Relaxed point defects in Sc2GeS (R-3m)

Each is one defect in a periodic cell, named by the atoms that it adds and removes. Nearby atoms may have rearranged, and its site needn't be the most stable one. Unless it was free, the lattice is the bulk crystal's, which may come from another functional.

One Sc vacancy (Ge12S12Sc23), relaxed in r2SCAN:
47
Lattice="-7.561 2.1827 -6.2946 -1.8902 -7.6393 -6.2946 7.561 4.3653 25.1786" pbc="T T T"
Sc -5.75 -5.469 -7.955
Sc -7.611 -2.245 -7.955
Ge -3.864 -4.381 -6.343
Ge -5.725 -1.156 -6.343
Sc -5.704 -3.293 -4.765
S -1.88 -5.364 -3.277
S -5.585 1.054 -3.277
S -3.809 -2.199 -3.196
Sc -3.712 -4.383 -1.637
Sc -1.903 -1.099 -1.578
Sc -5.652 -1.023 -1.637
Ge -5.642 -3.257 -0.055
Ge -1.864 -3.313 -0.032
Ge -3.801 0.042 -0.032
Sc -3.761 -2.172 1.515
Sc 0.007 -2.165 1.561
Sc -1.872 1.088 1.561
S -1.95 -1.126 3.045
S 0.023 -4.348 3.128
S -3.754 2.194 3.128
Sc -1.859 -3.182 4.674
Sc -3.685 -0.019 4.674
Ge 1.37 0.791 6.112
Ge -3.75 -2.165 6.247
Ge 0.031 -1.706 6.152
Ge -1.462 0.88 6.152
Sc -1.932 -1.116 7.957
Sc 1.933 -1.119 7.989
Sc -0.002 2.233 7.989
S 1.892 -3.279 9.428
S -1.894 3.278 9.428
S 0.006 0.003 9.504
Sc 0.014 -2.186 11.026
Sc -1.886 1.105 11.026
Sc 1.92 1.108 11.013
Ge 1.973 -1.095 12.545
Ge 0.039 2.257 12.545
Ge -1.883 -1.087 12.566
Sc 0.009 0.005 14.116
Sc 3.854 0.001 14.092
Sc 1.928 3.337 14.092
S 3.78 -2.167 15.711
S 1.914 1.105 15.654
S 0.013 4.356 15.711
Sc 3.751 2.166 17.29
Sc 5.664 1.099 20.382
Sc 3.784 4.356 20.382

One S vacancy (Ge12S11Sc24), relaxed in r2SCAN:
47
Lattice="-7.561 2.1827 -6.2946 -1.8902 -7.6393 -6.2946 7.561 4.3653 25.1786" pbc="T T T"
Sc -5.685 -5.455 -7.862
Sc -7.566 -2.196 -7.862
Ge -3.789 -4.366 -6.294
Ge -5.676 -1.099 -6.294
Sc -5.687 -3.283 -4.719
S -1.89 -5.457 -3.147
S -3.78 -2.183 -3.147
S -5.671 1.092 -3.147
Sc -3.769 -4.362 -1.565
Sc -5.662 -1.083 -1.565
Sc -1.874 -1.082 -1.576
Ge -5.662 -3.269 0
Ge -1.885 -3.267 0
Ge -3.772 0.001 0
Sc -3.77 -2.177 1.569
Sc 0.005 -2.169 1.567
Sc -1.876 1.089 1.567
S -1.884 -1.088 3.149
S -0.001 -4.36 3.151
S -3.777 2.179 3.151
Sc -1.89 -3.281 4.727
Sc -3.787 0.004 4.727
Sc -0.005 -0.003 4.73
Ge -0.002 -2.168 6.315
Ge -1.879 1.082 6.315
Ge 1.873 1.081 6.319
Sc -1.935 -1.117 7.856
Sc 1.932 -1.118 7.857
Sc -0.002 2.232 7.857
S 1.891 -3.276 9.442
S -1.891 3.276 9.442
Sc 0.002 -2.232 11.027
Sc -1.932 1.118 11.027
Sc 1.935 1.117 11.028
Ge -1.873 -1.081 12.565
Ge 1.879 -1.082 12.569
Ge 0.002 2.168 12.569
Sc 0.005 0.003 14.154
Sc 3.787 -0.004 14.156
Sc 1.89 3.281 14.156
S 3.777 -2.179 15.733
S 1.884 1.088 15.735
S 0.001 4.36 15.733
Sc 3.77 2.177 17.315
Ge 5.662 3.269 18.884
Sc 5.662 1.083 20.449
Sc 3.769 4.362 20.449
